Relaxed structures from a DFT study of C on O's site in HfZrO4 (P-1)

They can include metastable forms and reference structures, such as a clean host or a free molecule. Learned potentials proposed many of the starting structures, and made any amorphous part.

A periodic cell (CHf12O47Zr12, charge +2), relaxed in HSE06:
72
Lattice="-6.0065 5.1987 -5.2178 -6.0416 -5.2094 -5.2139 -3.3502 0.0228 10.493" pbc="T T T"
O -11.024 -1.043 -8.186
O -8.499 -0.836 -7.003
Zr -10.235 0.198 -6.587
Hf -7.361 -2.414 -6.328
Hf -7.396 2.85 -6.335
O -9.082 1.742 -6.044
O -10.97 -1.303 -5.334
O -6.386 -3.892 -5.163
O -6.238 1.213 -5.109
O -11.374 1.278 -5.031
O -8.129 -1.707 -4.432
O -8.088 3.493 -4.423
Hf -9.809 -2.842 -4.133
Hf -9.799 2.414 -4.092
Zr -6.958 -0.253 -3.691
Zr -12.065 -0.212 -3.653
O -8.64 0.893 -3.361
O -10.462 -1.359 -2.711
O -5.371 -1.294 -2.728
O -5.692 -3.816 -2.469
O -5.794 1.522 -2.499
O -10.945 1.333 -2.42
O -12.79 -0.929 -1.797
O -7.682 -0.894 -1.782
O -2.545 -0.832 -1.814
O -7.473 4.307 -1.848
Zr -9.397 0.194 -1.481
Zr -4.25 0.244 -1.531
Zr -14.477 0.2 -1.435
Hf -6.444 -2.369 -1.06
Hf -6.551 2.742 -0.943
O -8.154 -3.515 -0.753
O -3.073 1.753 -0.81
O -8.22 1.685 -0.705
O -4.901 -1.262 -0.098
O -10.166 -1.319 -0.026
O -5.377 1.248 0.148
O -10.512 1.252 0.203
O -7.237 -1.706 0.83
O -12.704 -1.14 0.837
O -7.245 3.484 0.864
Hf -8.926 -2.857 1.122
Hf -8.957 2.401 1.176
Zr -0.848 -0.173 1.447
C -13.533 -0.126 1.444
Zr -6.034 -0.238 1.56
Zr -11.035 -0.184 1.652
O -2.558 0.895 1.83
O -7.748 -4.323 1.882
O -7.732 0.906 1.913
O -9.55 -1.336 2.546
O -4.436 -1.343 2.526
O -9.601 3.877 2.533
O -10.067 -3.855 2.744
O -4.869 1.339 2.737
O -10.071 1.354 2.791
O -6.73 -0.858 3.507
Zr -3.271 0.195 3.711
Zr -8.434 0.215 3.781
Hf -5.509 2.778 4.056
Hf -5.571 -2.401 4.198
O -7.306 -3.461 4.466
O -7.225 1.765 4.531
O -4 -1.269 5.136
O -9.19 3.884 5.098
O -9.115 -1.311 5.17
O -4.473 1.277 5.341
O -6.292 -1.857 6.171
Hf -8.099 -2.856 6.313
Hf -8.102 2.354 6.301
Zr -5.147 -0.205 6.77
O -6.832 0.968 7.057

A periodic cell (CHf12O47Zr12, charge +1, net moment 1 μB), relaxed in HSE06:
72
Lattice="-6.0065 5.1987 -5.2178 -6.0416 -5.2094 -5.2139 -3.3502 0.0228 10.493" pbc="T T T"
O -8.595 -0.955 -7.015
Zr -10.374 0.042 -6.696
O -9.067 1.696 -6.601
Hf -7.37 -2.415 -6.276
O -10.966 -1.361 -5.281
O -6.262 -3.93 -5.085
O -11.254 1.241 -5.083
O -6.258 1.287 -5.106
O -8.141 3.411 -4.512
O -8.127 -1.734 -4.394
Hf -9.838 -2.84 -4.09
Hf -9.871 2.443 -4.025
Zr -6.951 -0.205 -3.701
Zr -12.063 -0.236 -3.648
O -8.668 0.891 -3.455
O -10.491 -1.338 -2.688
O -5.371 -1.312 -2.697
O -5.336 3.858 -2.733
O -5.814 -3.905 -2.499
O -5.82 1.344 -2.485
O -10.944 1.356 -2.426
O -7.659 4.26 -1.851
O -12.821 -0.928 -1.807
O -7.685 -0.902 -1.814
O -2.5 -0.847 -1.827
Zr -9.388 0.202 -1.478
Zr -4.226 0.229 -1.501
Zr -14.471 0.26 -1.434
Hf -6.46 -2.381 -1.091
Hf -6.498 2.769 -1.062
O -8.183 1.687 -0.756
O -8.129 -3.539 -0.73
O -3.034 1.695 -0.738
O -10.029 -1.27 -0.08
O -4.874 -1.307 -0.098
O -5.367 1.243 0.138
O -10.491 1.283 0.205
O -7.217 -1.693 0.764
O -12.416 -1.585 0.826
O -7.249 3.535 0.789
Hf -8.919 -2.792 1.137
Hf -8.918 2.385 1.138
Zr -6.04 -0.22 1.541
Zr -0.933 -0.234 1.492
Zr -11.154 -0.211 1.641
O -2.609 0.86 1.84
O -7.68 -4.222 1.937
O -7.678 0.928 1.876
O -9.607 -1.314 2.539
O -4.454 -1.339 2.543
C -12.548 1.538 2.505
O -9.559 3.889 2.53
O -10.021 -3.829 2.798
O -4.898 1.346 2.786
O -9.947 1.36 2.8
O -6.826 -0.986 3.36
Zr -8.439 0.227 3.766
Zr -3.323 0.229 3.752
Hf -10.625 2.883 4.113
Hf -5.58 -2.363 4.224
Hf -5.554 2.842 4.185
O -7.232 1.693 4.525
O -7.183 -3.614 4.701
O -4.011 -1.261 5.145
O -9.134 3.964 5.147
O -9.168 -1.239 5.163
O -4.438 1.311 5.396
O -6.426 -1.478 5.932
Hf -8.052 -2.711 6.394
Hf -8.032 2.394 6.359
Zr -5.142 -0.165 6.78
O -6.807 0.999 7.15

A periodic cell (CHf12O47Zr12, net moment 2 μB), relaxed in HSE06:
72
Lattice="-6.0065 5.1987 -5.2178 -6.0416 -5.2094 -5.2139 -3.3502 0.0228 10.493" pbc="T T T"
O -8.516 -0.879 -6.998
Zr -10.243 0.18 -6.695
Hf -7.366 -2.411 -6.304
Hf -7.339 2.813 -6.299
O -9.073 1.728 -6.044
O -10.918 -1.277 -5.303
O -6.318 -3.922 -5.105
O -11.382 1.262 -5.072
O -6.251 1.294 -5.092
O -8.098 -1.745 -4.381
O -8.085 3.469 -4.404
Hf -9.826 -2.823 -4.102
Hf -9.825 2.4 -4.12
Zr -12.044 -0.22 -3.659
Zr -6.944 -0.187 -3.687
O -8.657 0.879 -3.4
O -10.473 -1.346 -2.69
O -5.374 -1.306 -2.705
O -5.31 3.864 -2.708
O -5.821 -3.839 -2.476
O -10.956 1.351 -2.457
O -5.815 1.363 -2.478
O -7.659 -0.859 -1.77
O -2.519 -0.869 -1.796
O -7.623 4.332 -1.78
O -12.761 -0.844 -1.727
Zr -14.492 0.234 -1.455
Zr -9.375 0.227 -1.483
Zr -4.24 0.223 -1.508
Hf -6.476 -2.383 -1.062
Hf -6.455 2.816 -1.056
O -8.191 -3.48 -0.776
O -8.185 1.745 -0.78
O -3.067 1.747 -0.803
O -9.989 -1.292 -0.085
O -4.898 -1.268 -0.099
O -5.364 1.267 0.143
O -10.489 1.258 0.153
O -12.291 -1.777 0.881
O -7.195 -1.753 0.854
O -7.185 3.46 0.852
Hf -8.923 -2.847 1.129
Hf -8.926 2.396 1.123
Zr -0.882 -0.21 1.533
Zr -11.037 -0.287 1.572
Zr -6.028 -0.213 1.552
C -12.92 0.828 1.648
O -7.771 -4.366 1.833
O -7.757 0.861 1.826
O -2.612 0.868 1.822
O -4.449 -1.345 2.522
O -9.569 3.855 2.549
O -9.522 -1.392 2.575
O -10.082 -3.869 2.77
O -10.044 1.343 2.778
O -4.913 1.354 2.756
O -6.727 -0.818 3.479
Zr -3.346 0.216 3.729
Zr -8.461 0.249 3.756
Hf -5.602 -2.385 4.181
Hf -5.55 2.821 4.176
O -7.383 -3.368 4.387
O -7.297 1.775 4.45
O -4.015 -1.271 5.148
O -9.19 -1.192 5.145
O -9.115 3.968 5.17
O -4.464 1.263 5.366
O -6.342 -1.73 6.084
Hf -8.161 -2.695 6.332
Hf -8.018 2.417 6.366
Zr -5.142 -0.214 6.787
O -6.869 0.874 7.067

A periodic cell (CHf12O47Zr12, charge -1, net moment 1 μB), relaxed in HSE06:
72
Lattice="-6.0065 5.1987 -5.2178 -6.0416 -5.2094 -5.2139 -3.3502 0.0228 10.493" pbc="T T T"
O -8.479 -0.865 -6.958
Zr -10.2 0.239 -6.745
Hf -7.34 -2.394 -6.297
Hf -7.32 2.832 -6.288
O -9.056 1.764 -6.016
O -10.928 -1.284 -5.291
O -6.301 -3.923 -5.105
O -11.379 1.289 -5.06
O -6.25 1.294 -5.084
O -8.088 -1.75 -4.364
O -8.073 3.482 -4.389
Hf -9.823 -2.808 -4.107
Hf -9.807 2.406 -4.109
Zr -12.032 -0.21 -3.67
Zr -6.92 -0.204 -3.677
O -8.639 0.881 -3.393
O -10.464 -1.335 -2.69
O -5.348 -1.327 -2.686
O -5.325 3.848 -2.702
O -5.936 -3.832 -2.453
O -10.946 1.358 -2.452
O -5.804 1.353 -2.467
O -7.647 -0.852 -1.761
O -2.504 -0.858 -1.785
O -7.632 4.335 -1.763
O -12.744 -0.823 -1.717
Zr -9.367 0.234 -1.475
Zr -4.231 0.221 -1.499
Zr -14.467 0.256 -1.443
Hf -6.438 2.83 -1.052
Hf -6.474 -2.382 -1.05
O -8.209 -3.455 -0.764
O -8.166 1.747 -0.774
O -3.056 1.754 -0.806
O -10.001 -1.274 -0.084
O -4.889 -1.257 -0.081
O -10.465 1.288 0.141
O -5.36 1.27 0.147
O -12.28 -1.82 0.903
O -7.196 -1.74 0.875
O -7.186 3.471 0.86
Hf -8.934 -2.82 1.148
Hf -8.921 2.402 1.126
Zr -11.127 -0.223 1.566
Zr -6.023 -0.203 1.561
Zr -0.865 -0.191 1.551
C -12.97 0.766 1.697
O -7.771 -4.362 1.822
O -7.75 0.872 1.832
O -2.626 0.862 1.82
O -4.45 -1.341 2.533
O -9.506 -1.38 2.588
O -9.555 3.869 2.555
O -10.08 -3.863 2.774
O -10.04 1.366 2.781
O -4.913 1.37 2.761
O -6.704 -0.776 3.5
Zr -3.339 0.233 3.735
Zr -8.474 0.243 3.757
Hf -5.599 -2.375 4.184
Hf -5.55 2.828 4.187
O -7.416 -3.288 4.311
O -7.307 1.789 4.445
O -4.003 -1.251 5.154
O -9.177 -1.188 5.17
O -9.103 3.973 5.176
O -4.469 1.272 5.375
O -6.311 -1.749 6.097
Hf -8.101 -2.761 6.355
Hf -8.016 2.417 6.373
Zr -5.129 -0.209 6.794
O -6.872 0.855 7.064

A periodic cell (CHf12O47Zr12, charge -2), relaxed in HSE06:
72
Lattice="-6.0065 5.1987 -5.2178 -6.0416 -5.2094 -5.2139 -3.3502 0.0228 10.493" pbc="T T T"
O -8.477 -0.863 -6.957
Zr -10.191 0.254 -6.84
Hf -7.329 -2.387 -6.299
Hf -7.331 2.825 -6.28
O -9.044 1.763 -5.968
O -10.937 -1.287 -5.283
O -6.312 -3.919 -5.123
O -6.248 1.29 -5.076
O -11.394 1.305 -5.049
O -8.089 -1.749 -4.364
O -8.066 3.492 -4.379
Hf -9.822 -2.801 -4.115
Hf -9.796 2.391 -4.108
Zr -12.029 -0.203 -3.683
Zr -6.905 -0.22 -3.67
O -8.625 0.878 -3.376
O -10.463 -1.331 -2.694
O -5.336 -1.341 -2.679
O -5.362 3.79 -2.683
O -5.807 1.324 -2.457
O -10.94 1.353 -2.453
O -5.992 -3.824 -2.442
O -7.646 -0.857 -1.755
O -2.505 -0.864 -1.79
O -7.63 4.341 -1.755
O -12.742 -0.821 -1.717
Zr -9.368 0.23 -1.467
Zr -4.23 0.216 -1.498
Zr -14.461 0.26 -1.434
Hf -6.468 -2.386 -1.042
Hf -6.434 2.828 -1.046
O -8.218 -3.441 -0.761
O -8.163 1.743 -0.768
O -3.056 1.758 -0.812
O -10.009 -1.269 -0.092
O -4.886 -1.253 -0.072
O -10.466 1.309 0.135
O -5.358 1.268 0.147
O -12.268 -1.866 0.893
O -7.202 -1.732 0.878
O -7.193 3.474 0.866
Hf -8.923 2.399 1.13
Hf -8.948 -2.802 1.151
Zr -11.222 -0.172 1.577
Zr -6.019 -0.204 1.562
Zr -0.83 -0.182 1.551
C -13.012 0.749 1.717
O -7.775 -4.354 1.823
O -7.743 0.875 1.825
O -2.623 0.861 1.811
O -4.446 -1.341 2.538
O -9.505 -1.372 2.59
O -9.555 3.875 2.553
O -10.079 -3.856 2.771
O -10.022 1.376 2.791
O -4.909 1.372 2.756
O -6.706 -0.779 3.482
Zr -3.323 0.238 3.727
Zr -8.484 0.232 3.751
Hf -5.588 -2.364 4.181
Hf -5.551 2.828 4.188
O -7.399 -3.293 4.313
O -7.309 1.779 4.436
O -3.984 -1.246 5.149
O -9.178 -1.183 5.169
O -9.101 3.963 5.171
O -4.468 1.268 5.369
O -6.31 -1.689 6.053
Hf -8.054 -2.817 6.367
Hf -8.012 2.411 6.371
Zr -5.124 -0.207 6.787
O -6.872 0.856 7.072

A periodic cell (CHf12O47Zr12), relaxed in HSE06:
72
Lattice="-6.0065 5.1987 -5.2178 -6.0416 -5.2094 -5.2139 -3.3502 0.0228 10.493" pbc="T T T"
O -8.628 -0.988 -7.002
Zr -10.399 0.117 -6.729
O -9.045 1.667 -6.497
Hf -7.366 -2.396 -6.278
O -10.968 -1.348 -5.286
O -6.251 -3.941 -5.079
O -11.298 1.257 -5.08
O -6.242 1.286 -5.092
O -8.143 3.411 -4.523
O -8.122 -1.74 -4.382
Hf -9.841 -2.83 -4.097
Hf -9.862 2.43 -4.055
Hf -4.676 -2.791 -4.033
Zr -12.068 -0.229 -3.653
Zr -6.937 -0.207 -3.71
O -8.663 0.889 -3.458
O -5.348 3.879 -2.756
O -10.496 -1.331 -2.697
O -5.364 -1.316 -2.696
O -5.915 -3.892 -2.484
O -5.812 1.354 -2.483
O -10.945 1.348 -2.43
O -7.668 4.258 -1.857
O -12.835 -0.939 -1.823
O -7.68 -0.889 -1.818
O -2.512 -0.847 -1.835
Zr -9.384 0.206 -1.475
Zr -4.224 0.237 -1.503
Zr -14.48 0.256 -1.429
Hf -6.484 -2.371 -1.086
Hf -6.486 2.786 -1.071
O -8.158 1.684 -0.759
O -8.151 -3.531 -0.726
O -3.024 1.686 -0.729
O -10.004 -1.283 -0.11
O -4.882 -1.301 -0.101
O -5.362 1.249 0.136
O -10.454 1.291 0.189
O -7.229 -1.684 0.769
O -12.415 -1.57 0.806
O -7.255 3.551 0.775
Hf -8.944 -2.771 1.148
Hf -8.897 2.372 1.14
Zr -6.022 -0.228 1.537
Zr -0.946 -0.239 1.469
Zr -11.21 -0.127 1.703
O -2.63 0.848 1.829
O -7.687 -4.209 1.944
O -7.635 0.932 1.872
O -4.44 -1.354 2.528
C -12.51 1.461 2.484
O -9.576 3.885 2.503
O -9.608 -1.302 2.553
O -10.026 -3.826 2.807
O -4.895 1.349 2.79
O -9.851 1.354 2.823
O -6.807 -1.005 3.353
Zr -3.327 0.23 3.75
Zr -8.415 0.21 3.783
Hf -10.658 2.843 4.075
Hf -5.578 -2.38 4.232
Hf -5.548 2.858 4.194
O -7.21 1.681 4.535
O -7.169 -3.644 4.727
O -4.019 -1.259 5.131
O -9.149 3.95 5.119
O -9.176 -1.234 5.163
O -4.447 1.312 5.407
O -6.437 -1.481 5.934
Hf -8.024 2.414 6.348
Zr -5.149 -0.173 6.774
O -6.806 1.01 7.155

A periodic cell (CHf12O47Zr12, charge +6), relaxed in DD-RSH-CAM:
72
Lattice="-6.0065 5.1987 -5.2178 -6.0416 -5.2094 -5.2139 -3.3502 0.0228 10.493" pbc="T T T"
O -8.594 -0.799 -7.275
Zr -10.314 0.12 -6.605
Hf -7.471 -2.313 -6.32
Hf -7.439 2.816 -6.299
O -9.085 1.665 -6.053
O -10.974 -1.255 -5.276
O -6.305 -3.787 -5.236
O -11.398 1.273 -5.061
O -6.253 1.327 -5.081
O -8.228 -1.563 -4.543
O -8.137 3.534 -4.467
Hf -9.829 -2.801 -4.115
Hf -4.909 -2.58 -4.148
Hf -9.818 2.434 -4.134
Hf -4.832 2.38 -4.082
Zr -12.047 -0.111 -3.671
Zr -7.032 -0.146 -3.672
O -8.676 0.96 -3.315
O -10.629 -1.343 -2.664
O -5.457 -1.293 -2.712
O -5.308 3.875 -2.711
O -5.519 -3.885 -2.605
O -5.85 1.368 -2.467
O -10.99 1.337 -2.405
O -2.591 -0.882 -1.893
O -7.616 4.287 -1.857
O -7.766 -0.956 -1.846
Zr -9.359 0.232 -1.468
Zr -4.258 0.257 -1.492
O -12.807 -0.796 -1.433
Hf -6.488 -2.353 -1.054
Hf -6.473 2.802 -1.033
O -3.079 1.765 -0.792
O -8.092 -3.587 -0.66
O -8.157 1.718 -0.692
C -12.832 -0.253 -0.288
O -13.186 0.95 -0.196
O -4.929 -1.259 -0.118
O -10.081 -1.336 -0.006
O -10.449 1.268 0.19
O -5.358 1.292 0.163
O -12.553 -0.964 0.711
O -7.246 -1.664 0.773
O -7.233 3.605 0.899
Hf -8.889 -2.83 1.107
Hf -8.865 2.444 1.138
Zr -6.034 -0.216 1.534
Zr -0.902 -0.2 1.519
Zr -10.757 -0.162 1.678
O -7.691 0.944 1.947
O -2.486 1.012 1.882
O -7.74 -4.206 2.129
O -4.443 -1.338 2.514
O -9.663 3.923 2.516
O -9.468 -1.337 2.604
O -10.25 -3.797 2.667
O -4.834 1.304 2.73
O -9.989 1.376 2.805
O -6.756 -0.929 3.489
Zr -8.923 -4.945 3.622
Zr -3.25 0.199 3.709
Zr -8.345 0.304 3.82
Hf -5.439 -2.335 4.141
Hf -5.403 2.626 4.112
O -7.203 1.858 4.581
O -4.041 -1.263 5.131
O -9.194 4.018 5.145
O -9.193 -1.179 5.18
O -4.448 1.266 5.326
O -6.421 -1.878 5.994
Zr -5.291 -0.215 6.72
O -6.905 0.962 7.053

A periodic cell (CHf12O47Zr12, charge +5, net moment 1 μB), relaxed in DD-RSH-CAM:
72
Lattice="-6.0065 5.1987 -5.2178 -6.0416 -5.2094 -5.2139 -3.3502 0.0228 10.493" pbc="T T T"
O -8.61 -0.808 -7.263
Zr -10.315 0.114 -6.598
Hf -7.466 -2.322 -6.341
Hf -7.443 2.81 -6.304
O -9.096 1.662 -6.042
O -10.967 -1.263 -5.272
O -6.312 -3.813 -5.215
O -6.246 1.319 -5.088
O -11.407 1.268 -5.047
O -8.214 -1.576 -4.541
O -8.159 3.531 -4.463
Hf -4.895 -2.607 -4.166
Hf -9.825 -2.802 -4.114
Hf -9.832 2.427 -4.122
Hf -4.803 2.412 -4.107
Zr -7.019 -0.15 -3.678
Zr -12.055 -0.127 -3.641
O -8.667 0.958 -3.318
O -10.598 -1.348 -2.668
O -5.452 -1.301 -2.727
O -5.341 3.87 -2.693
O -5.515 -3.885 -2.599
O -5.839 1.367 -2.475
O -10.973 1.342 -2.397
O -2.598 -0.887 -1.887
O -7.755 -0.95 -1.845
O -7.643 4.282 -1.847
O -12.813 -0.798 -1.488
Zr -9.356 0.242 -1.464
Zr -4.261 0.261 -1.501
Hf -6.49 -2.355 -1.055
Hf -6.471 2.804 -1.036
O -3.076 1.759 -0.791
O -8.105 -3.579 -0.667
O -8.137 1.709 -0.691
C -12.583 -0.177 -0.319
O -13.145 1.042 -0.256
O -4.936 -1.262 -0.118
O -10.071 -1.336 -0.021
O -10.397 1.324 0.2
O -5.353 1.287 0.164
O -12.66 -0.996 0.733
O -7.253 -1.661 0.771
O -7.227 3.601 0.89
Hf -8.896 -2.833 1.125
Hf -8.867 2.443 1.156
Zr -6.04 -0.222 1.541
Zr -0.918 -0.214 1.524
Zr -10.852 -0.175 1.585
O -2.5 1.005 1.886
O -7.688 0.952 1.951
O -7.729 -4.205 2.105
O -4.466 -1.338 2.524
O -9.641 3.917 2.54
O -9.524 -1.328 2.563
O -10.199 -3.82 2.7
O -4.851 1.311 2.74
O -10.028 1.36 2.789
O -6.794 -0.956 3.478
Zr -8.83 -4.968 3.689
Zr -3.272 0.205 3.722
Zr -8.39 0.295 3.796
Hf -5.43 2.656 4.106
Hf -5.476 -2.349 4.172
O -7.215 1.83 4.561
O -4.057 -1.244 5.141
O -9.189 -1.207 5.159
O -9.229 3.993 5.157
O -4.46 1.291 5.34
O -6.417 -1.84 6.024
Zr -5.26 -0.196 6.748
O -6.874 0.997 7.067

A periodic cell (CHf12O47Zr12, charge +4), relaxed in DD-RSH-CAM:
72
Lattice="-6.0065 5.1987 -5.2178 -6.0416 -5.2094 -5.2139 -3.3502 0.0228 10.493" pbc="T T T"
O -8.603 -0.783 -7.092
O -9.081 1.898 -6.873
Zr -10.405 0.01 -6.735
Hf -7.478 -2.372 -6.352
O -11.004 -1.309 -5.317
O -6.414 -3.946 -5.169
O -11.18 1.261 -5.158
O -6.261 1.287 -5.134
O -8.127 -1.732 -4.456
O -8.132 3.35 -4.522
Hf -5.072 -2.778 -4.224
Hf -9.842 -2.827 -4.108
Hf -9.879 2.462 -4.015
Zr -12.073 -0.248 -3.668
Zr -6.98 -0.168 -3.689
O -8.684 0.885 -3.455
O -10.51 -1.354 -2.721
O -5.411 -1.365 -2.725
O -5.353 3.844 -2.712
O -5.776 -3.94 -2.596
O -5.797 1.325 -2.501
O -10.955 1.351 -2.463
O -7.713 4.23 -1.865
O -12.777 -0.872 -1.778
O -7.689 -0.907 -1.826
O -2.359 -0.676 -1.673
Zr -14.451 0.244 -1.458
Zr -9.372 0.171 -1.513
Zr -4.215 0.185 -1.504
Hf -6.46 -2.375 -1.077
Hf -6.512 2.742 -1.069
O -3.155 1.822 -0.871
O -8.218 1.69 -0.757
O -8.101 -3.567 -0.737
O -10.016 -1.295 -0.092
O -4.858 -1.299 -0.106
O -10.511 1.225 0.139
O -5.372 1.24 0.152
O -7.177 -1.701 0.784
O -7.273 3.529 0.783
O -12.362 -1.671 0.87
Hf -8.877 -2.804 1.103
Hf -8.928 2.38 1.117
Zr -11.052 -0.272 1.52
Zr -1.004 -0.291 1.505
Zr -6.037 -0.19 1.566
O -2.643 0.853 1.822
O -7.67 -4.226 1.949
O -7.712 0.891 1.881
C -12.404 1.831 2.345
O -9.614 -1.33 2.52
O -4.488 -1.354 2.565
O -9.492 3.904 2.571
O -10.035 -3.828 2.739
O -9.994 1.382 2.742
O -4.906 1.33 2.789
O -6.793 -0.948 3.544
Zr -8.444 0.246 3.747
Zr -3.358 0.222 3.752
Hf -5.579 -2.485 4.139
Hf -5.566 2.812 4.166
Hf -10.522 2.923 4.156
O -7.28 1.747 4.489
O -7.29 -3.493 4.712
O -9.199 -1.252 5.145
O -4.258 -1.296 5.24
O -9.091 3.979 5.199
O -4.403 1.293 5.384
Hf -8.015 2.365 6.361
O -6.241 -2.315 6.852
Zr -5.046 -0.075 6.903
O -6.875 0.749 7.006

A periodic cell (CHf12O47Zr12, charge +3, net moment 1 μB), relaxed in DD-RSH-CAM:
72
Lattice="-6.0065 5.1987 -5.2178 -6.0416 -5.2094 -5.2139 -3.3502 0.0228 10.493" pbc="T T T"
O -8.603 -0.794 -7.078
O -9.092 1.88 -6.968
Zr -10.391 0.066 -6.747
Hf -7.446 -2.376 -6.333
O -10.992 -1.286 -5.325
O -6.393 -3.952 -5.145
O -11.182 1.272 -5.136
O -6.266 1.282 -5.121
O -8.151 3.348 -4.535
O -8.129 -1.723 -4.446
Hf -5 -2.797 -4.151
Hf -9.842 -2.825 -4.11
Hf -9.885 2.467 -3.992
Zr -12.075 -0.239 -3.659
Zr -6.971 -0.176 -3.689
O -8.685 0.888 -3.446
O -10.509 -1.348 -2.718
O -5.412 -1.348 -2.701
O -5.349 3.874 -2.724
O -5.832 -3.929 -2.555
O -5.795 1.344 -2.493
O -10.964 1.353 -2.432
O -7.713 4.228 -1.872
O -12.792 -0.888 -1.788
O -7.689 -0.905 -1.817
O -2.393 -0.708 -1.706
Zr -14.475 0.233 -1.454
Zr -9.369 0.181 -1.5
Zr -4.219 0.195 -1.501
Hf -6.468 -2.373 -1.063
Hf -6.5 2.764 -1.069
O -3.13 1.808 -0.853
O -8.19 1.686 -0.752
O -8.117 -3.558 -0.733
O -10.019 -1.289 -0.089
O -4.872 -1.286 -0.087
O -10.47 1.229 0.148
O -5.366 1.252 0.157
O -7.186 -1.705 0.804
O -7.257 3.528 0.786
O -12.371 -1.651 0.864
Hf -8.897 -2.809 1.114
Hf -8.906 2.373 1.13
Zr -1.006 -0.287 1.488
Zr -11.069 -0.241 1.55
Zr -6.028 -0.195 1.578
O -2.652 0.849 1.816
O -7.693 -4.246 1.931
O -7.685 0.892 1.888
C -12.406 1.741 2.172
O -9.611 -1.337 2.541
O -4.486 -1.35 2.576
O -9.516 3.885 2.56
O -10.052 -3.846 2.747
O -4.901 1.338 2.797
O -9.934 1.366 2.766
O -6.771 -0.939 3.566
Zr -8.434 0.237 3.772
Zr -3.36 0.218 3.761
Hf -10.579 2.882 4.119
Hf -5.595 -2.489 4.2
Hf -5.565 2.824 4.178
O -7.275 1.747 4.502
O -7.315 -3.517 4.655
O -4.2 -1.279 5.217
O -9.182 -1.249 5.166
O -9.121 3.96 5.182
O -4.421 1.292 5.393
Hf -8.02 2.386 6.359
O -6.231 -2.273 6.655
Zr -5.075 -0.122 6.882
O -6.879 0.778 7.018

A periodic cell (CHf12O47Zr12, charge +2), relaxed in DD-RSH-CAM:
72
Lattice="-6.0065 5.1987 -5.2178 -6.0416 -5.2094 -5.2139 -3.3502 0.0228 10.493" pbc="T T T"
O -11.033 -1.033 -8.189
O -8.511 -0.862 -7.025
Zr -10.231 0.194 -6.589
Hf -7.365 -2.418 -6.33
Hf -7.398 2.85 -6.334
O -9.061 1.716 -6.024
O -10.978 -1.304 -5.34
O -6.382 -3.883 -5.157
O -6.22 1.216 -5.097
O -11.358 1.273 -5.022
O -8.144 -1.687 -4.454
O -8.102 3.516 -4.445
Hf -9.804 -2.842 -4.13
Hf -9.797 2.413 -4.094
Zr -6.967 -0.251 -3.694
Zr -12.07 -0.214 -3.652
O -8.626 0.915 -3.337
O -10.476 -1.357 -2.716
O -5.393 -1.283 -2.734
O -5.678 -3.807 -2.459
O -5.775 1.524 -2.487
O -10.932 1.331 -2.41
O -7.481 4.285 -1.868
O -12.801 -0.95 -1.814
O -7.703 -0.919 -1.806
O -2.56 -0.853 -1.835
Zr -9.392 0.197 -1.481
Zr -4.244 0.243 -1.531
Zr -14.469 0.2 -1.435
Hf -6.448 -2.369 -1.062
Hf -6.553 2.738 -0.939
O -3.059 1.728 -0.785
O -8.14 -3.54 -0.73
O -8.204 1.66 -0.68
O -4.914 -1.264 -0.107
O -10.181 -1.321 -0.032
O -10.502 1.256 0.213
O -5.366 1.251 0.158
O -7.249 -1.689 0.809
O -12.714 -1.119 0.83
O -7.26 3.505 0.843
Hf -8.92 -2.861 1.123
Hf -8.956 2.399 1.177
Zr -0.854 -0.172 1.445
C -13.547 -0.113 1.435
Zr -11.036 -0.189 1.648
Zr -6.04 -0.239 1.557
O -7.731 -4.305 1.904
O -7.717 0.927 1.937
O -2.542 0.914 1.853
O -9.559 -1.337 2.538
O -4.449 -1.34 2.516
O -9.615 3.874 2.528
O -4.851 1.337 2.745
O -10.049 -3.862 2.751
O -10.063 1.345 2.796
O -6.745 -0.873 3.483
Zr -3.264 0.192 3.714
Zr -8.431 0.218 3.784
Hf -5.508 2.773 4.05
Hf -5.577 -2.399 4.198
O -7.303 -3.471 4.478
O -7.212 1.758 4.551
O -4.01 -1.273 5.127
O -9.195 3.891 5.096
O -9.132 -1.312 5.16
O -4.457 1.275 5.348
O -6.308 -1.828 6.142
Hf -8.103 -2.848 6.311
Hf -8.093 2.359 6.308
Zr -5.151 -0.206 6.769
O -6.818 0.985 7.079
